Relaxed structures: I41/amd Sn(100) on P63/mmc ZrNi3(10-11)

5 cells of Sn(100) on 3 of ZrNi3(10-11), with [011] along [11-2-3]; the film is strained by +4.4% and +1.1% in the plane and −3.1% along its normal. The learned potential PET-MAD placed the film on the substrate, for up to three pairs of terminations. DFT then relaxed up to 6 Å on each side of the interface, with the rest of the substrate held and the rest of the film rigid, and the same atoms of each slab alone.

The interface (Ni72Sn40Zr24), relaxed in r2SCAN+rVV10:
136
Lattice="-2.6241 6.2318 0 -13.1207 -6.2318 0 0 0 34.56" pbc="T T F"
Zr -13.119 -4.217 6.65
Zr -10.495 2.015 6.65
Zr -5.247 2.015 6.65
Ni -10.494 -4.003 6.806
Ni -7.87 2.229 6.806
Ni -2.622 2.229 6.806
Zr -13.12 -0.381 7.063
Zr -7.871 -0.381 7.063
Zr -2.623 -0.381 7.063
Ni -10.494 -0.508 7.219
Ni -5.246 -0.508 7.219
Ni -2.622 5.723 7.219
Ni -11.783 -2.448 8.05
Ni -6.534 -2.448 8.05
Ni -3.91 3.783 8.05
Ni -14.457 -2.448 8.051
Ni -9.209 -2.448 8.051
Ni -6.585 3.784 8.051
Ni -11.732 -4.972 8.678
Ni -11.884 1.259 8.679
Ni -9.108 1.26 8.678
Ni -6.636 1.259 8.679
Ni -3.86 1.26 8.678
Ni -1.387 1.259 8.679
Zr -10.496 -0.803 9.719
Zr -5.248 -0.803 9.719
Ni -13.12 -0.702 9.694
Ni -7.872 -0.702 9.694
Ni -2.623 -0.702 9.694
Zr -2.624 5.429 9.719
Ni -10.496 -3.424 10.126
Ni -7.871 2.808 10.126
Ni -2.623 2.808 10.126
Zr -13.12 -3.333 10.206
Zr -7.871 -3.333 10.206
Zr -5.247 2.899 10.206
Ni -11.713 -5.393 11.19
Ni -11.904 0.839 11.19
Ni -9.089 0.839 11.19
Ni -6.655 0.839 11.19
Ni -3.841 0.839 11.19
Ni -1.407 0.84 11.19
Ni -14.345 -1.643 11.781
Ni -11.896 -1.643 11.781
Ni -9.097 -1.643 11.781
Ni -6.648 -1.643 11.781
Ni -3.848 -1.643 11.781
Ni -4.024 4.589 11.781
Zr -10.497 -3.691 12.783
Ni -7.874 -3.603 12.835
Zr -7.872 2.541 12.783
Zr -2.624 2.541 12.783
Ni -5.248 2.635 12.849
Ni -13.117 -3.62 12.857
Ni -13.124 -0.102 13.227
Ni -7.871 -0.098 13.197
Ni -2.622 -0.091 13.239
Zr -10.502 -0.018 13.291
Zr -5.242 -0.006 13.305
Zr -2.625 6.213 13.337
Ni -14.333 -2.079 14.299
Ni -11.876 -2.082 14.318
Ni -9.11 -2.071 14.292
Ni -6.633 -2.065 14.29
Ni -6.488 4.18 14.322
Ni -4.04 4.176 14.309
Ni -11.896 -4.553 14.923
Ni -11.725 1.687 14.857
Ni -9.295 1.703 14.854
Ni -6.451 1.712 14.874
Ni -4.031 1.704 14.904
Ni -1.211 1.689 14.926
Zr -7.875 -0.317 15.794
Zr -13.128 -0.367 15.863
Ni -10.491 -0.326 15.901
Ni -5.236 -0.293 15.947
Zr -2.623 -0.31 15.916
Ni -2.643 5.971 16.054
Ni -7.873 -2.956 16.294
Ni -13.106 -3.003 16.382
Zr -7.886 3.273 16.44
Ni -5.248 3.276 16.352
Zr -2.614 3.337 16.371
Zr -10.485 -2.958 16.459
Ni -6.428 1.237 17.345
Ni -11.681 1.266 17.308
Ni -9.318 1.254 17.336
Ni -11.852 -5.029 17.499
Ni -4.001 1.335 17.465
Ni -1.27 1.311 17.568
Ni -9.165 -1.222 17.894
Ni -6.609 -1.23 17.898
Ni -4.073 -1.209 17.938
Ni -11.688 -1.14 17.939
Ni -14.393 -1.324 18.029
Ni -3.976 4.909 18.07
Sn -7.899 -3.237 18.912
Sn -12.744 -3.106 19.005
Sn -5.598 2.983 18.981
Sn -7.889 0.622 19.3
Sn -12.766 0.582 19.473
Sn -2.602 3.139 19.473
Sn -2.926 0.248 19.605
Sn -13.076 -6.051 19.66
Sn -10.318 -1.378 20.113
Sn -5.468 -1.44 20.101
Sn -8.733 -4.133 21.762
Sn -6.629 2.703 21.909
Sn -8.781 0.522 22.147
Sn -4.523 0.631 22.426
Sn -2.423 3.15 22.43
Sn -13.215 -4.994 22.453
Sn -11.263 -2.648 22.58
Sn -13.504 -0.626 22.593
Sn -4.791 5.026 22.584
Sn -6.92 -1.77 22.656
Sn -12.335 -3.906 25.288
Sn -7.728 -3.098 25.283
Sn -14.551 -1.852 25.283
Sn -10.236 -1.413 25.288
Sn -5.629 -0.605 25.283
Sn -1.314 -0.167 25.288
Sn -12.451 0.641 25.283
Sn -8.136 1.08 25.288
Sn -3.529 1.888 25.283
Sn -6.037 3.572 25.288
Sn -13.332 -5.078 27.949
Sn -11.233 -2.585 27.949
Sn -6.734 -1.918 27.945
Sn -13.557 -0.672 27.945
Sn -9.134 -0.092 27.949
Sn -4.635 0.575 27.945
Sn -11.457 1.821 27.945
Sn -7.034 2.401 27.949
Sn -2.535 3.067 27.945
Sn -4.935 4.893 27.949

The strained slab of I41/amd Sn(100) alone (Sn40), relaxed in r2SCAN+rVV10:
40
Lattice="-2.6241 6.2318 0 -13.1207 -6.2318 0 0 0 21.6" pbc="T T F"
Sn -12.289 -3.743 6.697
Sn -7.834 -3.128 6.699
Sn -14.661 -1.88 6.691
Sn -10.187 -1.252 6.697
Sn -5.739 -0.635 6.695
Sn -1.272 -0.002 6.699
Sn -12.558 0.608 6.697
Sn -8.094 1.242 6.697
Sn -3.643 1.859 6.691
Sn -5.996 3.737 6.701
Sn -13.312 -4.956 9.361
Sn -11.211 -2.464 9.357
Sn -6.816 -1.919 9.358
Sn -13.64 -0.677 9.358
Sn -9.113 0.026 9.358
Sn -4.719 0.575 9.355
Sn -11.539 1.818 9.358
Sn -7.016 2.521 9.359
Sn -2.619 3.067 9.353
Sn -4.917 5.015 9.36
Sn -12.373 -3.847 12.248
Sn -7.766 -3.038 12.243
Sn -14.589 -1.792 12.243
Sn -10.274 -1.354 12.248
Sn -5.667 -0.546 12.243
Sn -1.352 -0.107 12.248
Sn -12.49 0.7 12.243
Sn -8.175 1.139 12.248
Sn -3.568 1.947 12.243
Sn -6.075 3.632 12.248
Sn -13.371 -5.018 14.909
Sn -11.271 -2.526 14.909
Sn -6.772 -1.859 14.905
Sn -13.595 -0.612 14.905
Sn -9.172 -0.033 14.909
Sn -4.673 0.634 14.905
Sn -11.496 1.88 14.905
Sn -7.073 2.46 14.909
Sn -2.574 3.127 14.905
Sn -4.973 4.953 14.909

The interface (Ni72Sn40Zr24), relaxed in r2SCAN+rVV10:
136
Lattice="-2.6241 6.2318 0 -13.1207 -6.2318 0 0 0 35.84" pbc="T T F"
Ni -11.743 -5.046 7.068
Ni -11.866 1.186 7.069
Ni -9.119 1.185 7.068
Ni -6.618 1.186 7.069
Ni -3.871 1.185 7.068
Ni -1.37 1.186 7.069
Zr -10.494 -0.864 7.925
Zr -5.246 -0.864 7.925
Zr -2.622 5.368 7.925
Ni -13.118 -0.619 8.111
Ni -7.87 -0.619 8.111
Ni -2.622 -0.619 8.111
Zr -13.119 -3.287 8.342
Zr -7.871 -3.287 8.342
Zr -5.247 2.945 8.342
Ni -10.495 -3.438 8.448
Ni -7.871 2.794 8.448
Ni -2.623 2.794 8.448
Ni -11.786 -5.359 9.485
Ni -11.828 0.874 9.486
Ni -9.162 0.873 9.485
Ni -6.58 0.874 9.486
Ni -3.913 0.873 9.485
Ni -1.332 0.874 9.486
Ni -14.353 -1.651 10.008
Ni -11.886 -1.651 10.008
Ni -9.105 -1.651 10.008
Ni -6.637 -1.651 10.008
Ni -3.857 -1.651 10.008
Ni -4.013 4.581 10.008
Zr -10.496 -3.695 11.041
Zr -7.872 2.536 11.041
Zr -2.623 2.537 11.041
Ni -13.12 -3.613 11.055
Ni -7.872 -3.613 11.055
Ni -5.248 2.619 11.055
Ni -13.119 -0.106 11.461
Ni -7.871 -0.106 11.461
Ni -2.623 -0.106 11.461
Zr -10.496 -0.029 11.549
Zr -5.247 -0.029 11.549
Zr -2.623 6.203 11.549
Ni -14.345 -2.07 12.533
Ni -11.896 -2.07 12.533
Ni -9.097 -2.07 12.533
Ni -6.648 -2.07 12.533
Ni -6.473 4.162 12.533
Ni -4.024 4.161 12.533
Ni -11.897 -4.56 13.12
Ni -11.721 1.672 13.12
Ni -9.272 1.672 13.12
Ni -6.473 1.672 13.12
Ni -4.024 1.672 13.12
Ni -1.224 1.672 13.12
Zr -13.121 -0.375 14.104
Zr -7.866 -0.368 14.106
Zr -2.625 -0.379 14.124
Ni -10.494 -0.278 14.203
Ni -5.248 -0.273 14.217
Ni -2.622 5.942 14.208
Ni -13.121 -3.025 14.616
Ni -7.869 -3.015 14.608
Zr -10.495 -2.925 14.594
Ni -5.248 3.211 14.619
Zr -7.868 3.316 14.618
Zr -2.626 3.3 14.618
Ni -1.226 1.249 15.65
Ni -11.738 1.259 15.639
Ni -9.244 1.267 15.64
Ni -11.865 -4.986 15.656
Ni -6.5 1.266 15.67
Ni -4.016 1.262 15.663
Ni -14.454 -1.284 16.185
Ni -11.785 -1.291 16.166
Ni -9.202 -1.283 16.167
Ni -6.532 -1.268 16.188
Ni -3.966 -1.281 16.226
Ni -3.901 4.937 16.221
Ni -10.482 -3.225 17.164
Ni -2.618 3.041 17.239
Ni -7.864 3.052 17.238
Zr -13.101 -3.394 17.323
Zr -7.869 -3.369 17.317
Zr -5.253 2.88 17.339
Ni -13.118 -6.036 17.537
Ni -10.491 0.212 17.468
Ni -5.245 0.214 17.546
Zr -2.615 0.444 17.733
Zr -13.087 0.45 17.786
Zr -7.898 0.467 17.79
Ni -11.658 -1.654 18.623
Ni -9.289 -1.617 18.636
Ni -14.495 -1.592 18.653
Ni -6.477 -1.617 18.662
Ni -3.979 -1.604 18.823
Ni -3.879 4.649 18.805
Sn -2.311 2.713 19.936
Sn -12.785 -5.751 20.045
Sn -10.449 -3.604 19.953
Sn -10.555 0.469 19.965
Sn -8.116 2.628 19.968
Sn -5.568 0.356 20.074
Sn -13.01 -1.584 20.644
Sn -5.175 3.195 20.601
Sn -7.934 -1.634 20.674
Sn -2.664 -0.106 20.755
Sn -10.6 0.768 22.947
Sn -10.486 -3.768 22.981
Sn -8.511 3.072 22.969
Sn -15.189 0.069 23.073
Sn -1.651 2.124 23.117
Sn -6.246 1.136 23.317
Sn -12.721 -1.791 23.441
Sn -8.444 -1.252 23.445
Sn -3.944 -0.713 23.41
Sn -4.145 3.721 23.367
Sn -11.414 -4.908 26.129
Sn -13.921 -3.223 26.134
Sn -9.315 -2.415 26.129
Sn -4.999 -1.977 26.134
Sn -11.822 -0.731 26.134
Sn -7.215 0.077 26.129
Sn -2.9 0.516 26.134
Sn -9.723 1.762 26.134
Sn -5.116 2.57 26.129
Sn -3.017 5.063 26.129
Sn -10.42 -3.728 28.791
Sn -12.819 -1.902 28.795
Sn -8.32 -1.236 28.791
Sn -3.897 -0.656 28.795
Sn -15.143 0.011 28.791
Sn -10.72 0.59 28.795
Sn -6.221 1.257 28.791
Sn -1.798 1.837 28.795
Sn -8.621 3.083 28.795
Sn -4.122 3.75 28.791

The interface (Ni72Sn40Zr24), relaxed in r2SCAN+rVV10:
136
Lattice="-2.6241 6.2318 0 -13.1207 -6.2318 0 0 0 35.84" pbc="T T F"
Ni -14.379 -2.528 7.119
Ni -11.861 -2.528 7.119
Ni -9.131 -2.528 7.119
Ni -6.613 -2.528 7.119
Ni -6.507 3.704 7.119
Ni -3.989 3.703 7.119
Ni -11.715 -4.962 7.593
Ni -11.9 1.271 7.592
Ni -9.091 1.27 7.593
Ni -6.652 1.271 7.592
Ni -3.843 1.27 7.593
Ni -1.403 1.271 7.592
Zr -10.495 -0.799 8.464
Zr -5.246 -0.799 8.464
Ni -13.12 -0.729 8.501
Ni -7.872 -0.729 8.501
Ni -2.623 -0.729 8.501
Zr -2.622 5.433 8.464
Ni -10.497 -3.423 9.007
Ni -7.873 2.808 9.007
Ni -2.625 2.808 9.007
Zr -13.121 -3.398 9.106
Zr -7.873 -3.398 9.106
Zr -5.249 2.834 9.106
Ni -11.705 -5.44 10.051
Ni -11.912 0.793 10.05
Ni -9.081 0.792 10.051
Ni -6.664 0.793 10.05
Ni -3.833 0.792 10.051
Ni -1.416 0.793 10.05
Ni -14.352 -1.641 10.628
Ni -11.89 -1.641 10.628
Ni -9.104 -1.641 10.628
Ni -6.641 -1.641 10.628
Ni -3.856 -1.641 10.628
Ni -4.017 4.591 10.628
Zr -10.496 -3.7 11.624
Zr -7.872 2.532 11.624
Zr -2.624 2.532 11.624
Ni -13.121 -3.609 11.735
Ni -7.873 -3.609 11.735
Ni -5.249 2.623 11.735
Ni -13.121 -0.096 12.078
Ni -7.872 -0.096 12.078
Ni -2.624 -0.096 12.078
Zr -10.497 -0.022 12.147
Zr -5.248 -0.022 12.147
Zr -2.624 6.209 12.147
Ni -14.345 -2.07 13.149
Ni -11.896 -2.07 13.149
Ni -9.097 -2.07 13.149
Ni -6.648 -2.07 13.149
Ni -6.473 4.162 13.149
Ni -4.024 4.161 13.149
Ni -11.712 1.675 13.733
Ni -9.273 1.691 13.748
Ni -11.919 -4.563 13.751
Ni -6.474 1.686 13.757
Ni -4.026 1.683 13.752
Ni -1.234 1.676 13.759
Zr -13.135 -0.374 14.719
Zr -7.878 -0.369 14.717
Zr -2.627 -0.371 14.733
Ni -10.497 -0.277 14.796
Ni -5.262 -0.278 14.819
Ni -2.634 5.946 14.829
Ni -13.128 -3.025 15.249
Ni -7.877 -3.009 15.25
Zr -10.501 -2.939 15.163
Ni -5.258 3.226 15.224
Zr -7.889 3.319 15.242
Zr -2.623 3.304 15.239
Ni -11.742 1.262 16.23
Ni -11.89 -4.998 16.312
Ni -9.266 1.285 16.255
Ni -6.519 1.254 16.298
Ni -4.055 1.259 16.273
Ni -1.207 1.263 16.31
Ni -14.469 -1.261 16.847
Ni -11.776 -1.31 16.767
Ni -9.214 -1.295 16.782
Ni -6.57 -1.24 16.85
Ni -4.04 -1.239 16.856
Ni -3.869 4.982 16.864
Ni -10.482 -3.266 17.681
Zr -5.294 2.926 17.829
Ni -2.598 3.004 17.877
Ni -7.929 3.068 17.902
Zr -13.038 -3.289 17.957
Zr -7.935 -3.309 17.999
Ni -10.511 0.212 18.022
Ni -13.105 -5.984 18.322
Ni -5.307 0.279 18.266
Zr -2.654 0.451 18.263
Zr -13.039 0.34 18.359
Zr -7.983 0.404 18.372
Sn -3.578 4.495 19.771
Sn -4.253 -1.473 19.876
Sn -10.278 -3.389 20.247
Sn -10.64 0.428 20.468
Sn -5.799 1.394 20.516
Sn -1.702 2.121 20.508
Sn -8.623 2.575 20.521
Sn -12.8 -1.86 20.678
Sn -12.21 -5.728 20.76
Sn -8.032 -1.394 20.752
Sn -3.133 4.818 22.857
Sn -4.508 -1.558 23.024
Sn -5.041 2.458 23.203
Sn -9.273 -2.531 23.26
Sn -11.345 -0.294 23.269
Sn -7.092 -0.008 23.307
Sn -2.476 0.871 23.272
Sn -11.272 -4.824 23.434
Sn -13.601 -2.828 23.366
Sn -9.242 2.162 23.418
Sn -10.076 -3.494 26.125
Sn -12.583 -1.809 26.13
Sn -7.976 -1.001 26.125
Sn -3.661 -0.563 26.13
Sn -14.799 0.245 26.125
Sn -10.484 0.683 26.13
Sn -5.877 1.491 26.125
Sn -1.562 1.93 26.13
Sn -8.384 3.176 26.13
Sn -3.778 3.984 26.125
Sn -11.181 -4.807 28.788
Sn -13.58 -2.981 28.791
Sn -9.082 -2.314 28.788
Sn -4.658 -1.735 28.791
Sn -11.481 -0.488 28.791
Sn -6.982 0.178 28.788
Sn -2.559 0.758 28.791
Sn -9.382 2.004 28.791
Sn -4.883 2.671 28.788
Sn -2.784 5.164 28.788
